Relaxed structures from a DFT study of a Si dangling bond (backed by three Si) near the interface of Si2N2O on Si(001)

They can include metastable forms and reference structures, such as a clean host or a free molecule. Learned potentials proposed many of the starting structures, and made any amorphous part.

A reaction's end (H9N50O25Si161, net moment 1 μB), relaxed in HSE06:
245
Lattice="11.5491 0 0 0 11.5491 0 -0.0578 0.2343 28.0609" pbc="T T T"
O 7.324 7.497 0.104
N 11.322 0.232 0.166
N 3.502 3.317 0.371
Si 9.496 3.9 0.733
Si 6.539 11.498 0.671
Si 1.375 0.327 0.894
Si 5.095 3.688 0.943
Si 5.868 7.636 0.876
Si 1.355 7.751 0.914
Si 9.697 0.1 0.976
Si 2.078 4.007 1.145
Si 10.481 7.764 1.157
Si 1.878 9.799 2.039
Si 5.814 1.804 2.125
Si 9.601 5.827 2.136
Si 5.948 9.654 2.099
Si 5.574 5.707 2.198
Si 9.53 2.052 2.26
Si 9.73 9.683 2.261
Si 1.669 2.075 2.417
Si 1.918 5.966 2.368
Si 3.882 9.756 3.378
Si 3.803 1.909 3.492
Si 7.621 5.8 3.475
Si 7.627 1.985 3.602
Si 11.475 5.763 3.612
Si 7.765 9.619 3.579
Si 0.077 9.736 3.615
Si 3.817 5.923 3.701
Si 11.361 2.033 3.752
Si 3.829 3.873 4.875
Si 7.663 3.925 4.916
Si 7.673 7.702 4.921
Si 11.524 7.756 4.918
Si 3.856 7.896 4.918
Si 3.819 11.588 4.892
Si 7.692 11.579 4.921
Si 11.509 0.067 5.018
Si 11.482 3.933 5.064
Si 1.92 0.066 6.304
Si 5.749 0.057 6.262
Si 1.93 3.884 6.283
Si 5.734 3.928 6.261
Si 9.542 3.931 6.344
Si 9.598 7.745 6.302
Si 1.914 7.783 6.275
Si 5.758 7.8 6.304
Si 9.575 11.59 6.339
Si 5.754 2.002 7.619
Si 1.936 5.823 7.614
Si 5.729 5.838 7.641
Si 1.921 1.989 7.662
Si 9.577 1.99 7.671
Si 9.582 5.837 7.694
Si 1.894 9.694 7.661
Si 5.756 9.721 7.668
Si 9.572 9.671 7.688
Si 3.843 2.018 9.004
Si 7.653 2.002 9.018
Si 11.526 1.997 9.001
Si 0.007 5.798 8.984
Si 3.818 5.815 9.018
Si 7.644 5.831 9.03
Si 3.824 9.713 9.024
Si 11.525 9.688 9.024
Si 7.653 9.718 9.057
Si 0.003 7.719 10.323
Si 3.822 7.753 10.334
Si -0.021 0.091 10.366
Si 3.834 0.122 10.372
Si 7.657 0.115 10.411
Si -0.008 3.897 10.4
Si 3.813 3.903 10.42
Si 7.658 3.9 10.415
Si 7.64 7.762 10.36
Si 9.611 7.726 11.635
Si 9.611 0.104 11.729
Si 1.909 0.162 11.725
Si 5.717 7.726 11.709
Si 1.914 7.757 11.695
Si 5.725 0.127 11.776
Si 1.891 3.897 11.818
Si 5.731 3.881 11.794
Si 9.609 3.892 11.764
Si 9.625 9.653 12.947
Si 1.905 9.74 12.953
Si 5.694 9.676 12.988
Si 5.744 5.818 13.114
Si 1.919 5.871 13.116
Si 9.572 5.859 13.058
Si 9.655 1.981 13.178
Si 1.886 1.995 13.262
Si 5.718 2.01 13.256
Si 7.668 9.545 14.203
Si 3.772 9.697 14.339
Si 0 9.826 14.277
Si 11.491 5.993 14.389
Si 7.731 1.942 14.526
Si 3.849 5.802 14.509
Si 7.673 5.782 14.465
Si 3.787 1.984 14.707
Si 11.514 2.039 14.69
Si 7.658 11.369 15.591
Si 3.775 7.805 15.721
Si 7.598 7.755 15.729
Si -0.022 8 15.665
Si -0.002 4.19 15.847
Si 7.814 3.896 15.897
Si 3.796 11.439 15.908
Si 11.438 11.492 15.94
Si 3.805 4.002 16.081
Si 9.554 8.231 16.903
Si 5.846 10.689 16.893
Si 1.852 7.868 17.082
Si 5.653 8.176 17.058
Si 5.895 3.667 17.227
Si 9.366 11.123 17.163
Si 9.728 4.43 17.308
Si 1.797 4.645 17.323
Si 1.829 11.106 17.258
O 9.29 1.005 18.005
N 1.69 6.304 18.024
N 1.905 9.447 17.978
N 9.107 9.595 18.044
N 6.088 2.194 18.259
H 10.047 3.361 18.275
O 5.33 7.258 18.421
O 1.494 3.504 18.482
Si 9.771 6.59 18.453
N 1.942 0.665 18.6
N 6.304 4.687 18.623
Si 6.16 0.498 18.723
N 8.266 7.164 19.085
Si 1.732 2.211 19.418
Si 5.505 5.975 19.42
Si 8.851 1.461 19.485
Si 6.641 3.259 19.505
Si 8.307 8.857 19.469
N 11.026 7.045 19.63
N 4.864 11.219 19.601
Si 3.322 0.349 19.704
Si 1.121 6.556 19.677
Si 1.663 9.455 19.682
N 7.498 0.484 19.874
H 7.911 6.684 19.905
O 6.826 9.401 19.922
N 3.373 2.057 19.962
N 8.243 3.018 19.965
N 4.111 5.137 19.999
O 0.089 9.652 20.034
N 2.115 7.91 20.333
O 10.124 1.174 20.443
N 2.53 10.632 20.598
Si 4.119 3.419 20.66
Si 10.85 8.396 20.708
Si 5.524 10.019 20.744
O 5.709 3.12 20.841
N 1.345 5.316 20.782
O 6.274 6.472 20.825
N 0.808 2.494 20.932
N 9.235 8.797 20.932
Si 3.001 5.478 21.243
N 4.743 8.592 21.42
Si 7.497 0.339 21.589
Si 10.847 2.069 21.588
Si 8.435 3.261 21.679
O 10.044 3.493 21.784
Si 1.342 3.903 21.786
Si 3.092 8.137 21.792
N 3.059 3.884 21.876
N 6.029 11.142 21.988
H 7.696 4.433 22.129
Si 5.915 7.451 22.099
O -0.034 8.161 22.172
Si 2.432 10.791 22.27
N 8.713 10.979 22.336
N 8.043 1.768 22.485
N 3.07 6.592 22.511
Si 8.693 9.296 22.474
O 3.616 0.2 22.711
N 7.175 8.479 22.734
O 1.089 11.435 22.841
N 2.616 9.272 22.968
Si 5.133 0.337 23.217
N 10.755 1.419 23.208
Si 9.141 0.716 23.403
N 5.166 2.046 23.393
H 6.041 2.548 23.426
N 0.795 4.265 23.431
N 5.386 6.394 23.465
H 6.781 8.835 23.604
Si 11.104 8.068 23.734
Si 0.816 1.093 23.886
O 7.945 6.07 23.885
N 9.749 9.136 23.905
N 2.19 2.145 23.96
Si 3.779 5.981 23.989
N 10.52 6.508 23.981
Si 3.861 2.615 24.301
N 3.486 4.325 24.441
Si 11.306 5.099 24.425
Si 6.522 5.99 24.625
Si 2.212 9.348 24.62
Si 1.879 3.699 24.681
N 0.925 8.184 24.782
N 5.4 11.365 24.813
Si 9.197 5.942 24.856
H 1.757 10.671 24.938
N 8.524 11.572 24.903
N 9.867 4.358 25.032
H 5.188 10.426 25.122
O 6.546 4.503 25.265
Si 9.216 10.042 25.274
O 0.569 0.717 25.447
N 3.218 6.786 25.416
O 3.456 9.295 25.732
O 6.418 7.157 25.764
N 0.7 5.504 25.856
Si 1.52 6.971 25.857
N 4.12 2.082 25.968
Si 5.417 0.988 26.062
N 6.864 1.964 26.135
O 8.12 9.182 26.124
N 9.793 1.746 26.32
N 1.631 3.23 26.343
O 8.866 6.652 26.284
O 10.417 10.512 26.272
Si 8.257 0.987 26.365
Si 10.979 0.493 26.539
Si 9.759 3.438 26.459
H 11.029 8.346 26.506
Si 6.877 3.626 26.614
Si 7.68 7.716 26.614
Si 3.534 7.95 26.655
H 10.616 7.808 26.816
Si 2.938 2.426 27.15
Si 0.8 4.41 27.261
N 8.372 3.87 27.383
N 1.96 7.677 27.381
O 5.451 11.678 27.456
O 5.791 4.215 27.611
N 10.786 3.995 27.703
O 2.402 1.008 27.796
O 4.68 8.02 27.755
N 8.138 0.298 28.001

A reaction's end (H9N50O25Si161, net moment 1 μB), relaxed in HSE06:
245
Lattice="11.5491 0 0 0 11.5491 0 -0.0578 0.2343 28.0609" pbc="T T T"
O 7.357 7.489 0.099
N 11.312 0.226 0.166
N 3.511 3.295 0.373
H 0.163 6.522 0.514
Si 9.501 3.918 0.72
Si 6.539 11.496 0.673
Si 1.367 0.303 0.885
Si 5.102 3.681 0.938
Si 1.358 7.621 0.876
Si 5.892 7.636 0.857
Si 9.69 0.119 0.978
Si 10.397 7.827 1.071
Si 2.088 3.98 1.15
Si 1.844 9.759 2.018
Si 5.819 1.803 2.127
Si 9.604 5.856 2.104
Si 5.944 9.651 2.094
Si 5.581 5.71 2.185
Si 9.527 2.075 2.253
Si 9.706 9.734 2.299
Si 1.671 2.048 2.416
Si 1.946 5.924 2.393
Si 3.866 9.743 3.362
Si 3.806 1.903 3.491
Si 7.63 5.817 3.462
Si 7.628 1.995 3.603
Si 11.473 5.788 3.597
Si 7.742 9.642 3.598
Si 0.07 9.746 3.62
Si 11.358 2.038 3.745
Si 3.842 5.922 3.713
Si 7.679 0.047 4.935
Si 3.834 3.868 4.875
Si 7.664 3.941 4.909
Si 7.67 7.712 4.921
Si 11.521 7.767 4.923
Si 3.857 7.9 4.919
Si 3.812 11.579 4.885
Si 11.502 0.074 5.018
Si 11.474 3.949 5.043
Si 1.915 0.072 6.299
Si 5.736 0.065 6.268
Si 1.924 3.896 6.269
Si 5.737 3.933 6.261
Si 9.541 3.938 6.338
Si 1.914 7.789 6.273
Si 5.757 7.806 6.307
Si 9.594 7.752 6.302
Si 9.57 11.596 6.342
Si 5.748 2.01 7.621
Si 1.933 5.829 7.611
Si 5.726 5.842 7.641
Si 1.915 2 7.652
Si 9.575 1.998 7.668
Si 9.58 5.842 7.692
Si 1.892 9.7 7.659
Si 5.755 9.727 7.671
Si 9.569 9.677 7.69
Si 3.836 2.029 9
Si 7.651 2.006 9.017
Si 11.524 2.003 8.998
Si 0.005 5.802 8.982
Si 3.814 5.82 9.017
Si 7.642 5.834 9.029
Si 3.821 9.719 9.024
Si 11.523 9.692 9.023
Si 7.651 9.723 9.059
Si 0.001 7.723 10.322
Si 3.819 7.758 10.333
Si -0.022 0.096 10.364
Si 3.83 0.13 10.368
Si 7.656 0.12 10.411
Si -0.01 3.902 10.399
Si 3.808 3.909 10.421
Si 7.655 3.903 10.415
Si 7.639 7.765 10.36
Si 9.61 7.729 11.635
Si 9.611 0.108 11.728
Si 1.907 0.167 11.724
Si 5.715 7.729 11.708
Si 1.912 7.76 11.695
Si 5.722 0.132 11.774
Si 1.887 3.901 11.819
Si 5.728 3.884 11.793
Si 9.607 3.895 11.763
Si 9.625 9.656 12.946
Si 1.904 9.744 12.952
Si 5.692 9.68 12.986
Si 5.742 5.821 13.113
Si 1.917 5.875 13.117
Si 9.572 5.862 13.058
Si 9.654 1.983 13.178
Si 1.884 1.998 13.262
Si 5.716 2.013 13.255
Si 7.667 9.547 14.201
Si 3.77 9.699 14.338
Si -0.001 9.828 14.277
Si 11.489 5.995 14.39
Si 7.73 1.944 14.525
Si 3.848 5.804 14.508
Si 7.672 5.784 14.464
Si 3.785 1.986 14.707
Si 11.513 2.041 14.692
Si 7.658 11.37 15.591
Si 3.773 7.807 15.72
Si 7.599 7.757 15.728
Si -0.022 8.002 15.666
Si -0.003 4.192 15.847
Si 7.814 3.897 15.896
Si 3.795 11.44 15.909
Si 11.438 11.493 15.941
Si 3.804 4.004 16.081
Si 9.555 8.231 16.906
Si 5.846 10.689 16.893
Si 1.852 7.868 17.083
Si 5.652 8.177 17.055
Si 5.895 3.666 17.225
Si 9.365 11.122 17.163
Si 9.728 4.432 17.309
Si 1.797 4.645 17.324
Si 1.828 11.104 17.261
O 9.291 1.004 18.004
N 1.687 6.304 18.025
N 1.906 9.446 17.98
N 9.105 9.595 18.046
N 6.088 2.193 18.257
H 10.046 3.361 18.272
O 5.329 7.257 18.416
O 1.498 3.498 18.48
Si 9.773 6.592 18.458
N 1.941 0.659 18.605
N 6.309 4.686 18.619
Si 6.159 0.496 18.723
N 8.266 7.165 19.087
Si 1.734 2.208 19.419
Si 5.505 5.973 19.415
Si 8.852 1.459 19.485
Si 6.644 3.258 19.501
Si 8.307 8.858 19.472
N 11.025 7.045 19.638
N 4.864 11.215 19.601
Si 3.321 0.343 19.708
Si 1.12 6.555 19.679
Si 1.664 9.453 19.685
N 7.498 0.483 19.873
H 7.909 6.685 19.906
O 6.825 9.398 19.926
N 3.375 2.051 19.963
N 8.246 3.017 19.962
N 4.112 5.13 19.989
O 0.089 9.651 20.035
N 2.114 7.907 20.334
O 10.125 1.173 20.442
N 2.533 10.626 20.606
Si 4.122 3.414 20.656
Si 10.853 8.398 20.717
Si 5.522 10.019 20.747
O 5.712 3.118 20.838
N 1.347 5.311 20.779
O 6.269 6.474 20.819
N 0.811 2.492 20.932
N 9.237 8.798 20.934
Si 3.004 5.473 21.233
N 4.738 8.596 21.429
Si 7.497 0.34 21.589
Si 10.849 2.07 21.587
Si 8.437 3.262 21.676
O 10.046 3.495 21.781
Si 1.348 3.899 21.787
Si 3.087 8.134 21.796
N 3.065 3.881 21.873
N 6.029 11.143 21.988
H 7.696 4.434 22.121
Si 5.914 7.451 22.098
O -0.031 8.178 22.184
Si 2.425 10.78 22.28
N 8.713 10.979 22.337
N 8.044 1.77 22.483
N 3.079 6.584 22.502
Si 8.69 9.296 22.475
N 7.175 8.475 22.734
O 3.615 11.722 22.737
O 1.085 11.438 22.839
N 2.586 9.255 22.976
Si 5.136 0.329 23.224
N 10.755 1.423 23.207
Si 9.142 0.719 23.402
N 5.162 2.039 23.39
H 6.035 2.544 23.413
N 0.806 4.262 23.43
N 5.397 6.387 23.46
H 6.786 8.821 23.61
Si 11.101 8.073 23.746
Si 0.813 1.094 23.888
O 7.958 6.056 23.878
N 9.739 9.131 23.909
N 2.189 2.143 23.966
Si 3.789 5.973 23.977
N 10.535 6.502 23.959
Si 3.86 2.609 24.301
N 3.493 4.322 24.442
Si 11.321 5.1 24.419
Si 6.535 5.978 24.616
Si 2.194 9.353 24.632
Si 1.884 3.701 24.689
Si 9.216 5.945 24.843
N 0.887 8.205 24.838
N 5.417 11.361 24.819
H 1.757 10.683 24.937
N 8.53 11.578 24.902
N 9.883 4.36 25.03
H 5.196 10.425 25.128
O 6.548 4.49 25.253
Si 9.21 10.043 25.272
O 0.559 0.713 25.446
N 3.231 6.804 25.384
O 3.463 9.312 25.718
N 0.722 5.505 25.848
O 6.446 7.132 25.767
Si 1.54 6.973 25.853
N 4.118 2.073 25.967
Si 5.419 0.986 26.065
N 6.865 1.964 26.139
O 8.091 9.198 26.108
N 9.792 1.744 26.326
O 8.921 6.696 26.254
O 10.413 10.493 26.276
Si 8.256 0.988 26.366
N 1.634 3.234 26.351
Si 10.971 0.479 26.538
Si 9.769 3.436 26.454
Si 6.881 3.626 26.608
Si 7.705 7.718 26.603
Si 3.568 7.962 26.629
Si 2.936 2.414 27.15
Si 0.806 4.425 27.27
N 8.378 3.884 27.37
N 2.017 7.673 27.365
O 5.447 11.681 27.462
O 5.796 4.216 27.607
N 10.793 3.99 27.701
O 4.727 8.032 27.717
H 10.059 8.214 27.693
O 2.393 0.995 27.791
N 8.136 0.299 28.003
